Relaxed crystal structures

Sr2Pt10H (Cmmm), relaxed in r2SCAN+rVV10:
{"group": "Cmmm", "cell": {"a": 5.409, "b": 9.558, "c": 8.721}, "sites": [["Sr", "2a", 0, 0, 0], ["Sr", "2d", 0, 0, 0.5], ["Pt", "4i", 0, 0.3205, 0], ["Pt", "4j", 0, 0.3366, 0.5], ["Pt", "4l", 0, 0.5, 0.2514], ["Pt", "8m", 0.25, 0.25, 0.2547], ["H", "2b", 0.5, 0, 0]]}

SrPt (Cmcm), relaxed in r2SCAN+rVV10:
{"group": "Cmcm", "cell": {"a": 4.205, "b": 11.05, "c": 4.462}, "sites": [["Sr", "4c", 0, 0.1414, 0.25], ["Pt", "4c", 0, 0.4283, 0.25]]}

SrPtH (P63/mmc), relaxed in r2SCAN+rVV10:
{"group": "P6_3/mmc", "cell": {"a": 5.054, "c": 5.036}, "sites": [["Pt", "2a", 0, 0, 0], ["Sr", "2c", "1/3", "2/3", 0.25], ["H", "2d", "1/3", "2/3", 0.75]]}

NaSrPt2 (P-6m2), relaxed in r2SCAN+rVV10:
{"group": "P-6m2", "cell": {"a": 4.79, "c": 5.119}, "sites": [["Pt", "2g", 0, 0, 0.2518], ["Sr", "1c", "1/3", "2/3", 0], ["Na", "1f", "2/3", "1/3", 0.5]]}

NaPt (P63/mmc), relaxed in r2SCAN+rVV10:
{"group": "P6_3/mmc", "cell": {"a": 4.722, "c": 4.867}, "sites": [["Na", "2c", "1/3", "2/3", 0.25], ["Pt", "2a", 0, 0, 0]]}

BaSrPt2 (P-6m2), relaxed in r2SCAN+rVV10:
{"group": "P-6m2", "cell": {"a": 4.93, "c": 5.418}, "sites": [["Pt", "2g", 0, 0, 0.2482], ["Sr", "1c", "1/3", "2/3", 0], ["Ba", "1f", "2/3", "1/3", 0.5]]}

Sr4IrPt3 (P63/mmc), relaxed in r2SCAN+rVV10:
{"group": "P6_3/mmc", "cell": {"a": 9.806, "c": 5.203}, "sites": [["Ir", "2a", 0, 0, 0], ["Pt", "6g", 0.5, 0, 0], ["Sr", "6h", 0.1666, 0.3332, 0.25], ["Sr", "2d", "1/3", "2/3", 0.75]]}

Sr4IrPt3 (P-3m1), relaxed in r2SCAN+rVV10:
{"group": "P-3m1", "cell": {"a": 4.878, "c": 10.515}, "sites": [["Ir", "1a", 0, 0, 0], ["Pt", "1b", 0, 0, 0.5], ["Pt", "2c", 0, 0, 0.2454], ["Sr", "2d", "1/3", "2/3", 0.1178], ["Sr", "2d", "1/3", "2/3", 0.6284]]}

KSr5Pt6 (P-6m2), relaxed in r2SCAN+rVV10:
{"group": "P-6m2", "cell": {"a": 4.869, "c": 15.938}, "sites": [["K", "1c", "1/3", "2/3", 0], ["Sr", "2i", "2/3", "1/3", 0.1572], ["Sr", "2h", "1/3", "2/3", 0.3305], ["Sr", "1f", "2/3", "1/3", 0.5], ["Pt", "2g", 0, 0, 0.0829], ["Pt", "2g", 0, 0, 0.2495], ["Pt", "2g", 0, 0, 0.4165]]}

Sr3RhPt2 (P63/mcm), relaxed in r2SCAN+rVV10:
{"group": "P6_3/mcm", "cell": {"a": 8.457, "c": 5.239}, "sites": [["Rh", "2b", 0, 0, 0], ["Pt", "4d", "1/3", "2/3", 0], ["Sr", "6g", 0.3325, 0, 0.25]]}

Sr3RhPt2 (P63/mcm), relaxed in PBEsol:
{"group": "P6_3/mcm", "cell": {"a": 8.425, "c": 5.202}, "sites": [["Rh", "2b", 0, 0, 0], ["Pt", "4d", "1/3", "2/3", 0], ["Sr", "6g", 0.3327, 0, 0.25]]}

Ba3SrIrPt3 (P63/mmc), relaxed in r2SCAN+rVV10:
{"group": "P6_3/mmc", "cell": {"a": 10.137, "c": 5.234}, "sites": [["Ir", "2a", 0, 0, 0], ["Pt", "6g", 0.5, 0, 0], ["Ba", "6h", 0.1673, 0.3346, 0.25], ["Sr", "2d", "1/3", "2/3", 0.75]]}

Sr4IrPt3 (Pmma), relaxed in r2SCAN+rVV10:
{"group": "Pmma", "cell": {"a": 5.205, "b": 4.905, "c": 16.97}, "sites": [["Ir", "2a", 0, 0, 0], ["Pt", "2c", 0, 0, 0.5], ["Pt", "4j", 0, 0.5, 0.2524], ["Sr", "2e", 0.25, 0, 0.1676], ["Sr", "2e", 0.25, 0, 0.6659], ["Sr", "2f", 0.25, 0.5, 0.4174], ["Sr", "2f", 0.25, 0.5, 0.9159]]}
